Relaxed structures from a DFT study of the etch step *WOCl2 + *Cl → WOCl3(g) (the W is an adatom, and takes Cl from the terrace) on W(110) with 0.9 Cl per nm² on its terrace

They can include metastable forms and reference structures, such as a clean host or a free molecule. Learned potentials proposed many of the starting structures, and made any amorphous part.

A slab (3 Cl, 1 O and 65 W atoms), relaxed in r2SCAN+rVV10 with the first 32 atoms held:
69
Lattice="10.9511 0 0 -3.6504 10.3248 0 0 0 22.5" pbc="T T F"
W 0.913 1.291 6
W 3.65 1.291 6
W 6.388 1.291 6
W 9.126 1.291 6
W 0 3.872 6
W 2.738 3.872 6
W 5.475 3.872 6
W 8.213 3.872 6
W -0.913 6.453 6
W 1.825 6.453 6
W 4.563 6.453 6
W 7.301 6.453 6
W -1.825 9.034 6
W 0.913 9.034 6
W 3.65 9.034 6
W 6.388 9.034 6
W 0 0 8.235
W 2.738 0 8.235
W 5.476 0 8.235
W 8.213 0 8.235
W -0.913 2.581 8.235
W 1.825 2.581 8.235
W 4.563 2.581 8.235
W 7.301 2.581 8.235
W -1.825 5.162 8.235
W 0.913 5.162 8.235
W 3.65 5.162 8.235
W 6.388 5.162 8.235
W -2.738 7.744 8.235
W 0 7.744 8.235
W 2.738 7.744 8.235
W 5.475 7.744 8.235
W 7.317 6.482 10.434
W 0.908 1.294 10.482
W 3.641 1.277 10.458
W 6.393 1.297 10.494
W 9.114 1.311 10.472
W -0.005 3.872 10.48
W 2.74 3.861 10.478
W 5.466 3.866 10.481
W 8.205 3.883 10.487
W 1.832 6.438 10.477
W -0.901 6.45 10.477
W 4.571 6.453 10.492
W -1.823 9.036 10.475
W 0.923 9.027 10.481
W 3.655 9.028 10.484
W 6.381 9.048 10.483
W 0.011 0.008 12.635
W 1.813 2.578 12.63
W 10.003 2.57 12.635
W -1.807 5.165 12.642
W 0.905 5.154 12.629
W 6.418 5.222 12.645
W 0.018 7.743 12.639
W -2.735 7.751 12.611
W -0.925 10.318 12.626
W 1.77 10.307 12.611
W 8.203 0.017 12.663
W 4.506 2.569 12.661
W 5.535 7.742 12.661
W 2.716 7.755 12.662
W 7.293 2.539 12.755
W 3.641 5.134 12.757
O 5.977 2.38 14.368
Cl 4.221 8.644 14.559
W 5.535 4.17 14.709
Cl 3.506 5.31 15.262
Cl 6.519 4.895 16.65

A slab (3 Cl, 1 O and 65 W atoms), relaxed in r2SCAN+rVV10 with the first 32 atoms held:
69
Lattice="10.9511 0 0 -3.6504 10.3248 0 0 0 22.5" pbc="T T F"
W 0.913 1.291 6
W 3.65 1.291 6
W 6.388 1.291 6
W 9.126 1.291 6
W 0 3.872 6
W 2.738 3.872 6
W 5.475 3.872 6
W 8.213 3.872 6
W -0.913 6.453 6
W 1.825 6.453 6
W 4.563 6.453 6
W 7.301 6.453 6
W -1.825 9.034 6
W 0.913 9.034 6
W 3.65 9.034 6
W 6.388 9.034 6
W 0 0 8.235
W 2.738 0 8.235
W 5.476 0 8.235
W 8.213 0 8.235
W -0.913 2.581 8.235
W 1.825 2.581 8.235
W 4.563 2.581 8.235
W 7.301 2.581 8.235
W -1.825 5.162 8.235
W 0.913 5.162 8.235
W 3.65 5.162 8.235
W 6.388 5.162 8.235
W -2.738 7.744 8.235
W 0 7.744 8.235
W 2.738 7.744 8.235
W 5.475 7.744 8.235
W 7.322 6.485 10.443
W 0.907 1.304 10.472
W 3.641 1.277 10.467
W 6.39 1.297 10.491
W 9.12 1.299 10.482
W -0.006 3.875 10.478
W 2.738 3.864 10.477
W 5.464 3.864 10.484
W 8.208 3.883 10.482
W 1.837 6.441 10.481
W 4.564 6.445 10.467
W -0.904 6.454 10.474
W -1.827 9.044 10.494
W 0.919 9.032 10.474
W 3.653 9.028 10.468
W 6.389 9.041 10.49
W 8.166 0.026 12.63
W 1.81 2.569 12.627
W 9.999 2.561 12.638
W -1.817 5.155 12.646
W 0.903 5.155 12.627
W 6.412 5.209 12.631
W -2.679 7.711 12.647
W 0.001 7.748 12.637
W 2.754 7.753 12.625
W 5.454 7.782 12.642
W -0.908 10.323 12.622
W 1.825 10.276 12.626
W -0.011 0.03 12.688
W 4.497 2.577 12.66
W 7.29 2.559 12.754
W 3.653 5.157 12.763
O 5.952 2.381 14.357
Cl 6.963 8.614 14.559
W 5.537 4.183 14.705
Cl 3.537 5.368 15.267
Cl 6.565 4.96 16.605

A slab (3 Cl, 1 O and 65 W atoms), relaxed in r2SCAN+rVV10 with the first 32 atoms held:
69
Lattice="10.9511 0 0 -3.6504 10.3248 0 0 0 22.5" pbc="T T F"
W 0.913 1.291 6
W 3.65 1.291 6
W 6.388 1.291 6
W 9.126 1.291 6
W 0 3.872 6
W 2.738 3.872 6
W 5.475 3.872 6
W 8.213 3.872 6
W -0.913 6.453 6
W 1.825 6.453 6
W 4.563 6.453 6
W 7.301 6.453 6
W -1.825 9.034 6
W 0.913 9.034 6
W 3.65 9.034 6
W 6.388 9.034 6
W 0 0 8.235
W 2.738 0 8.235
W 5.476 0 8.235
W 8.213 0 8.235
W -0.913 2.581 8.235
W 1.825 2.581 8.235
W 4.563 2.581 8.235
W 7.301 2.581 8.235
W -1.825 5.162 8.235
W 0.913 5.162 8.235
W 3.65 5.162 8.235
W 6.388 5.162 8.235
W -2.738 7.744 8.235
W 0 7.744 8.235
W 2.738 7.744 8.235
W 5.475 7.744 8.235
W 3.667 9.063 10.434
W 0.922 1.282 10.49
W 3.65 1.289 10.498
W 6.38 1.306 10.477
W 9.13 1.297 10.476
W -0.006 3.856 10.459
W 2.734 3.868 10.491
W 5.467 3.883 10.476
W 8.211 3.879 10.481
W 1.823 6.439 10.479
W -0.906 6.452 10.493
W 4.557 6.464 10.475
W 7.298 6.454 10.469
W -1.814 9.016 10.474
W 0.92 9.032 10.489
W 6.395 9.036 10.478
W 8.213 0.005 12.614
W 7.284 2.577 12.639
W 10.035 2.563 12.625
W 9.077 5.142 12.622
W 6.385 5.166 12.624
W 5.506 7.747 12.63
W 8.205 7.748 12.629
W 2.786 7.784 12.647
W 1.866 10.307 12.64
W 7.286 10.32 12.638
W 1.757 2.606 12.661
W 4.589 2.562 12.664
W 0.925 5.105 12.658
W -0.023 7.749 12.745
W -0.896 10.261 12.679
W 3.662 5.184 12.751
O 0.219 6.413 14.328
Cl 3.072 1.684 14.546
W 2.057 6.602 14.704
Cl 3.846 5.125 15.263
Cl 2.316 7.767 16.664

A molecule (3 Cl, 1 O and 1 W atoms, net moment 1 μB), relaxed in r2SCAN+rVV10:
5
pbc="F F F"
W -0.136 0.014 -0.14
O -0.764 -0.967 -1.351
Cl -0.909 2.119 -0.034
Cl -0.303 -1.089 1.821
Cl 2.112 -0.076 -0.296

A slab (3 Cl, 1 O and 65 W atoms), relaxed in r2SCAN+rVV10 with the first 32 atoms held:
69
Lattice="10.9511 0 0 -3.6504 10.3248 0 0 0 22.5" pbc="T T F"
W 0.913 1.291 6
W 3.65 1.291 6
W 6.388 1.291 6
W 9.126 1.291 6
W 0 3.872 6
W 2.738 3.872 6
W 5.475 3.872 6
W 8.213 3.872 6
W -0.913 6.453 6
W 1.825 6.453 6
W 4.563 6.453 6
W 7.301 6.453 6
W -1.825 9.034 6
W 0.913 9.034 6
W 3.65 9.034 6
W 6.388 9.034 6
W 0 0 8.235
W 2.738 0 8.235
W 5.476 0 8.235
W 8.213 0 8.235
W -0.913 2.581 8.235
W 1.825 2.581 8.235
W 4.563 2.581 8.235
W 7.301 2.581 8.235
W -1.825 5.162 8.235
W 0.913 5.162 8.235
W 3.65 5.162 8.235
W 6.388 5.162 8.235
W -2.738 7.744 8.235
W 0 7.744 8.235
W 2.738 7.744 8.235
W 5.475 7.744 8.235
W -0.022 3.836 10.432
W 0.922 1.279 10.482
W 3.645 1.291 10.487
W 6.377 1.302 10.473
W 9.12 1.289 10.488
W 2.729 3.867 10.487
W 5.454 3.886 10.483
W 8.2 3.878 10.468
W -0.903 6.452 10.478
W 1.837 6.456 10.476
W 4.557 6.473 10.479
W 7.299 6.455 10.473
W -1.805 9.024 10.486
W 0.928 9.022 10.498
W 6.404 9.034 10.473
W 3.661 9.057 10.451
W 5.463 0.039 12.631
W 8.224 0.018 12.593
W 4.563 2.591 12.645
W 7.29 2.599 12.641
W 10.01 2.579 12.608
W 0.846 5.121 12.579
W 6.388 5.167 12.641
W 9.074 5.164 12.612
W -2.731 7.736 12.637
W 5.511 7.754 12.614
W -3.634 10.314 12.635
W -0.912 10.318 12.643
W 1.848 2.554 12.68
W 2.773 7.815 12.704
W 3.693 5.169 12.818
W 0.002 7.701 12.79
W 1.88 6.231 14.692
Cl 0.887 3.772 14.796
O 3.433 5.222 14.791
Cl 3.063 8.255 15.194
Cl -0.13 7.433 15.371

A slab (3 Cl, 1 O and 65 W atoms), relaxed in r2SCAN+rVV10 with the first 32 atoms held:
69
Lattice="10.9511 0 0 -3.6504 10.3248 0 0 0 22.5" pbc="T T F"
W 0.913 1.291 6
W 3.65 1.291 6
W 6.388 1.291 6
W 9.126 1.291 6
W 0 3.872 6
W 2.738 3.872 6
W 5.475 3.872 6
W 8.213 3.872 6
W -0.913 6.453 6
W 1.825 6.453 6
W 4.563 6.453 6
W 7.301 6.453 6
W -1.825 9.034 6
W 0.913 9.034 6
W 3.65 9.034 6
W 6.388 9.034 6
W 0 0 8.235
W 2.738 0 8.235
W 5.476 0 8.235
W 8.213 0 8.235
W -0.913 2.581 8.235
W 1.825 2.581 8.235
W 4.563 2.581 8.235
W 7.301 2.581 8.235
W -1.825 5.162 8.235
W 0.913 5.162 8.235
W 3.65 5.162 8.235
W 6.388 5.162 8.235
W -2.738 7.744 8.235
W 0 7.744 8.235
W 2.738 7.744 8.235
W 5.475 7.744 8.235
W 0.923 1.28 10.477
W 3.646 1.296 10.47
W 6.394 1.296 10.48
W 9.126 1.292 10.484
W -0.015 3.859 10.46
W 2.743 3.871 10.476
W 5.475 3.878 10.477
W 8.21 3.873 10.486
W -0.914 6.423 10.47
W 7.311 6.441 10.491
W 1.826 6.475 10.488
W 4.543 6.472 10.505
W -1.831 9.042 10.463
W 0.937 9.041 10.461
W 3.664 9.039 10.464
W 6.386 9.033 10.468
W 5.503 0.011 12.589
W 1.844 2.538 12.644
W 4.578 2.566 12.631
W 7.306 2.586 12.641
W 10.03 2.564 12.607
W 0.909 5.14 12.609
W 6.398 5.154 12.642
W 5.457 7.747 12.647
W -0.039 7.794 12.593
W 8.164 7.757 12.599
W 4.566 10.302 12.631
W 7.29 10.311 12.638
W 2.716 0.009 12.684
W 3.702 5.104 12.661
W -1.801 5.173 12.803
W 2.757 7.753 12.925
W 0.669 6.629 14.693
Cl 2.03 4.483 14.798
O 2.353 7.505 14.803
Cl -0.394 8.869 14.961
Cl -1.401 5.467 15.373

A slab (3 Cl, 1 O and 65 W atoms), relaxed in r2SCAN+rVV10 with the first 32 atoms held:
69
Lattice="10.9511 0 0 -3.6504 10.3248 0 0 0 22.5" pbc="T T F"
W 0.913 1.291 6
W 3.65 1.291 6
W 6.388 1.291 6
W 9.126 1.291 6
W 0 3.872 6
W 2.738 3.872 6
W 5.475 3.872 6
W 8.213 3.872 6
W -0.913 6.453 6
W 1.825 6.453 6
W 4.563 6.453 6
W 7.301 6.453 6
W -1.825 9.034 6
W 0.913 9.034 6
W 3.65 9.034 6
W 6.388 9.034 6
W 0 0 8.235
W 2.738 0 8.235
W 5.476 0 8.235
W 8.213 0 8.235
W -0.913 2.581 8.235
W 1.825 2.581 8.235
W 4.563 2.581 8.235
W 7.301 2.581 8.235
W -1.825 5.162 8.235
W 0.913 5.162 8.235
W 3.65 5.162 8.235
W 6.388 5.162 8.235
W -2.738 7.744 8.235
W 0 7.744 8.235
W 2.738 7.744 8.235
W 5.475 7.744 8.235
W 0.918 1.28 10.483
W 3.642 1.291 10.482
W 6.377 1.299 10.465
W 9.121 1.294 10.488
W -0.018 3.851 10.453
W 2.722 3.862 10.479
W 5.464 3.88 10.466
W 8.202 3.88 10.465
W 1.835 6.447 10.472
W -0.899 6.45 10.492
W 4.568 6.471 10.48
W 7.297 6.461 10.482
W -1.815 9.027 10.482
W 0.92 9.023 10.492
W 6.4 9.032 10.483
W 3.664 9.058 10.453
W 5.452 0.032 12.634
W 8.205 0.027 12.597
W 4.572 2.57 12.634
W 7.279 2.598 12.633
W 10.01 2.582 12.598
W 6.402 5.158 12.635
W 9.088 5.175 12.634
W -2.725 7.747 12.643
W -3.644 10.32 12.636
W -0.912 10.312 12.643
W 1.838 2.566 12.68
W 3.706 5.123 12.712
W 0.867 5.152 12.669
W 0.025 7.726 12.726
W 5.493 7.736 12.681
W 2.733 7.79 12.672
O 3.609 5.187 14.713
W 2.116 6.243 14.762
Cl 1.012 3.913 14.881
Cl 3.935 8.057 14.891
Cl 0.755 7.195 16.348
